Relaxed surfaces of Ta5Si3 (I4/mcm)

Miller indices refer to the conventional cell with roughly a = 6.5 Å, c = 11.9 Å. A slab's termination, or an adsorbate's site, needn't be the most stable one. Unless it was free, the lattice is the bulk crystal's, which may come from another functional.

A (314) slab (42 Si and 70 Ta atoms), relaxed in r2SCAN with the first 45 atoms held:
112
Lattice="7.513 0 0 -1.8404 19.8496 0 0 0 27.4857" pbc="T T F"
Ta -0.016 2.496 11.566
Ta 0.92 5.814 11.582
Ta 3.757 5.732 11.788
Ta 4.693 9.05 11.804
Si 6.095 6.886 12.124
Ta 1.883 10.562 12.125
Ta 2.82 13.879 12.141
Ta 4.677 2.958 12.532
Si 2.338 7.92 12.532
Si -0.683 10.414 12.501
Ta 0 12.882 12.532
Si 5.175 17.845 12.532
Si 0.683 15.351 12.563
Ta 4.693 11.886 12.923
Ta 5.63 15.203 12.939
Si 1.418 18.879 12.94
Ta 5.597 0.183 13.276
Ta 2.82 16.715 13.26
Ta 0.92 0.102 13.482
Ta 1.857 3.419 13.498
Si 3.259 1.255 13.818
Ta 6.56 4.931 13.819
Ta -0.016 8.249 13.835
Si 7.015 2.289 14.226
Si 3.994 4.783 14.195
Ta 4.677 7.252 14.226
Si 2.338 12.214 14.226
Ta 0 17.177 14.226
Si 5.36 9.721 14.257
Ta 1.857 6.255 14.617
Ta 2.793 9.572 14.633
Si 6.095 13.248 14.634
Ta -0.016 11.084 14.954
Ta 0.92 14.402 14.97
Ta 3.757 14.321 15.176
Ta 4.693 17.638 15.192
Ta 4.66 2.618 15.529
Si -1.418 15.474 15.512
Ta 1.883 19.15 15.513
Ta 1.84 1.621 15.92
Si -0.498 6.584 15.92
Ta 4.677 11.546 15.92
Si 2.338 16.508 15.92
Si -0.683 19.002 15.889
Si 2.523 4.09 15.951
Ta -1.533 19.761 7.634
Si 4.355 15.911 7.712
Si 4.209 18.173 8.415
Ta -0.915 17.044 8.5
Ta 4.612 0.461 8.571
Ta 1.933 16.989 8.607
Si 6.776 1.93 8.714
Ta 1.913 1.968 8.886
Si 0.693 6.794 8.968
Ta 2.815 5.341 9.054
Si 0.505 19.156 9.139
Ta 0.117 4.303 9.209
Si 5.194 9.259 9.242
Ta 3.036 14.245 9.21
Si 1.383 10.294 9.398
Ta 4.634 3.253 9.65
Ta 5.535 6.646 9.602
Ta 2.779 8.14 9.915
Ta 3.728 11.328 10.112
Si 1.389 12.55 10.141
Ta -0.024 14.759 10.14
Ta -0.929 11.328 10.238
Ta 4.709 16.235 10.423
Ta 5.661 19.511 10.373
Ta -0.043 8.598 10.736
Si 5.148 13.548 10.764
Si 2.169 15.994 10.84
Ta 2.852 18.504 10.814
Si 5.417 1.139 10.86
Si 2.315 3.615 10.897
Si 6.112 4.668 11.203
Ta 2.783 0.978 11.274
Ta 0.012 17.517 11.271
Ta -0.008 3.929 16.35
Si 3.244 7.605 16.339
Ta 6.558 0.661 16.433
Ta 4.708 5.463 16.577
Ta 5.6 8.761 16.657
Ta 0.931 8.657 16.911
Ta 1.871 12.016 16.918
Ta -0.944 13.462 17.141
Ta 0.022 16.856 17.167
Si 3.239 9.826 17.253
Si -0.462 10.862 17.534
Si 3.963 13.387 17.584
Si 4.263 0.99 17.713
Ta 1.898 5.891 17.741
Ta 4.698 15.855 17.71
Ta 2.743 18.107 17.883
Si 5.369 18.354 17.911
Ta 1.868 14.818 17.971
Ta 0.176 19.716 18.125
Ta 2.766 3.157 18.219
Si 0.434 1.903 18.324
Ta 5.632 3.231 18.27
Ta 6.577 6.362 18.539
Ta 4.733 11.26 18.77
Ta 3.838 7.856 18.853
Si 0.441 4.176 19.041
Si -0.491 15.169 19.148
Si 4.169 5.252 19.162
Ta 1.742 10.244 19.276
Ta 6.558 9.169 19.4
Si 1.165 7.721 19.501
Ta -0.096 12.49 19.527
Si 2.561 12.697 19.635
Ta 4.928 13.932 19.808

A (314) slab (42 Si and 70 Ta atoms), relaxed in r2SCAN with the first 39 atoms held:
112
Lattice="7.513 0 0 -1.8404 19.8496 0 0 0 27.1647" pbc="T T F"
Ta 0.016 8.928 11.636
Ta 0.953 12.246 11.652
Si 4.254 15.921 11.653
Ta 5.656 13.757 11.973
Ta -0.92 17.075 11.989
Ta 4.693 0.462 12.211
Ta 1.916 16.994 12.195
Ta 1.883 1.973 12.532
Ta 2.82 5.291 12.548
Si 4.254 18.147 12.531
Si 6.83 1.825 12.908
Ta 0 4.294 12.939
Si 5.175 9.257 12.939
Ta 2.836 14.219 12.939
Si 0.498 19.181 12.939
Si 0.683 6.763 12.97
Ta 4.693 3.297 13.33
Ta 5.63 6.615 13.346
Si 1.418 10.29 13.347
Ta 2.82 8.127 13.667
Ta 3.756 11.444 13.683
Ta -0.92 11.363 13.889
Ta 0.016 14.681 13.905
Si 1.418 12.517 14.225
Ta 4.72 16.192 14.226
Ta 5.656 19.51 14.242
Si 2.338 3.626 14.633
Ta 0 8.588 14.633
Si 5.175 13.551 14.633
Si 2.153 16.044 14.602
Ta 2.836 18.513 14.633
Si 5.36 1.132 14.664
Ta 2.793 0.984 15.04
Si 6.095 4.66 15.041
Ta 0.016 17.516 15.024
Ta -0.016 2.496 15.361
Ta 0.92 5.814 15.377
Ta 3.757 5.732 15.583
Ta 4.693 9.05 15.599
Si 0.238 18.737 7.643
Si 3.505 3.833 7.664
Ta 2.784 18.854 7.685
Ta 5.651 2.393 7.782
Ta 2.942 1.323 7.89
Si 0.513 6.294 8.004
Si 4.24 7.368 8.123
Si 3.354 16.283 8.076
Ta 0.819 3.682 8.316
Ta 7.46 0.402 8.413
Ta 5.617 5.192 8.63
Si 4.251 9.639 8.824
Ta 6.563 8.315 8.895
Ta 1.915 8.372 8.959
Ta 2.68 11.686 9.042
Si 4.998 13.035 9.246
Ta 0.969 16.601 9.227
Ta 0.112 13.29 9.296
Ta 2.776 5.651 9.42
Si -1.195 17.975 9.405
Si 0.436 10.552 9.452
Ta 5.66 15.512 9.514
Si 5.131 0.682 9.625
Si 1.459 1.715 9.925
Ta 2.822 14.531 9.987
Ta 3.79 17.947 10.039
Ta 3.75 2.893 10.251
Ta 0.96 19.353 10.27
Ta 6.588 2.801 10.525
Ta -0.04 6.084 10.589
Ta 5.652 10.876 10.719
Si 1.43 3.943 10.825
Ta 4.684 7.629 10.813
Si 5.137 4.98 11.244
Si 2.158 7.417 11.235
Ta 2.84 9.922 11.207
Ta -1.798 19.844 11.25
Si 3.589 12.393 11.274
Si 0.484 14.916 11.253
Ta 1.896 10.576 15.895
Ta 2.825 13.876 15.895
Si 6.079 6.878 15.963
Si 2.363 7.934 16.269
Si -0.737 10.408 16.305
Ta -0.027 12.896 16.347
Si 0.669 15.395 16.337
Si 5.217 17.83 16.269
Ta 4.719 2.952 16.43
Ta 5.637 15.16 16.743
Ta 4.696 11.887 16.791
Ta 5.632 0.178 16.949
Ta 2.898 16.678 17.032
Si 1.464 18.88 16.971
Ta 0.926 0.126 17.176
Ta 1.899 3.407 17.246
Ta 0.048 8.293 17.514
Ta 6.654 4.897 17.565
Si 3.299 1.248 17.78
Si 6.996 2.284 17.913
Ta 4.563 7.25 17.961
Si 2.362 12.25 18.047
Ta -0.136 17.194 17.97
Ta 1.859 6.206 18.109
Si 3.983 4.756 18.196
Ta 2.769 9.585 18.28
Si 5.424 9.629 18.445
Ta 0.072 11.118 18.586
Ta 0.915 14.39 18.571
Si 6.118 13.243 18.746
Ta 3.748 14.428 18.661
Ta 4.803 17.595 18.741
Ta 4.385 11.645 19.548
Si -1.425 15.537 19.496
